Relaxed structures: BaScCuTe3

In BaScCuTe3, a fraction x of the Te atoms was replaced by Se. Every composition used one cell of 12 atoms with 6 of these sites, and the atoms and the lattice relaxed.

BaScCuTe3 (Cmcm), relaxed in PBEsol (VASP):
{"group": "Cmcm", "cell": {"a": 4.28, "b": 14.487, "c": 10.87}, "sites": [["Ba", "4c", 0, 0.2472, 0.75], ["Cu", "4c", 0, 0.4661, 0.25], ["Sc", "4a", 0, 0, 0], ["Te", "4c", 0, 0.0686, 0.25], ["Te", "8f", 0, 0.3661, 0.0514]]}

BaScCuTe2Se (Cmc21), relaxed in PBEsol (VASP):
{"group": "Cmc2_1", "cell": {"a": 4.168, "b": 14.339, "c": 10.786}, "sites": [["Ba", "4a", 0, 0.2369, 0.7705], ["Cu", "4a", 0, 0.4689, 0.2538], ["Sc", "4a", 0, 0.0005, 0.988], ["Se", "4a", 0, 0.3809, 0.443], ["Te", "4a", 0, 0.0754, 0.2393], ["Te", "4a", 0, 0.3636, 0.0553]]}

Ba2Sc2Cu2Te3Se3 (Cm), relaxed in PBEsol (VASP):
{"group": "Cm", "cell": {"a": 14.236, "b": 4.12, "c": 10.721, "beta": 94.3}, "sites": [["Ba", "2a", 0.233, 0, 0.2715], ["Ba", "2a", 0.2646, 0.5, 0.7102], ["Cu", "2a", 0.0304, 0.5, 0.2523], ["Cu", "2a", 0.4689, 0, 0.7454], ["Sc", "2a", 0.0027, 0, 0.5025], ["Sc", "2a", 0.0053, 0, 0.0068], ["Se", "2a", 0.1243, 0.5, 0.0749], ["Se", "2a", 0.1244, 0.5, 0.4516], ["Se", "2a", 0.3801, 0, 0.5429], ["Te", "2a", 0.0791, 0, 0.7611], ["Te", "2a", 0.3654, 0, 0.9347], ["Te", "2a", 0.4217, 0.5, 0.246]]}

Ba2Sc2Cu2TeSe5 (Amm2), relaxed in PBEsol (VASP):
{"group": "Amm2", "cell": {"a": 10.334, "b": 4.052, "c": 13.908}, "sites": [["Ba", "2a", 0, 0, 0.7525], ["Ba", "2b", 0.5, 0, 0.2345], ["Cu", "2a", 0, 0, 0.472], ["Cu", "2b", 0.5, 0, 0.5369], ["Sc", "4c", 0.24, 0, 0.0012], ["Se", "2a", 0, 0, 0.0722], ["Se", "4c", 0.1913, 0, 0.3732], ["Se", "4c", 0.2998, 0, 0.6286], ["Te", "2b", 0.5, 0, 0.9259]]}

BaScCuSe3 (Cmcm), relaxed in PBEsol (VASP):
{"group": "Cmcm", "cell": {"a": 4.013, "b": 13.699, "c": 10.111}, "sites": [["Ba", "4c", 0, 0.2516, 0.75], ["Cu", "4c", 0, 0.4674, 0.25], ["Sc", "4a", 0, 0, 0], ["Se", "4c", 0, 0.0672, 0.25], ["Se", "8f", 0, 0.369, 0.0523]]}
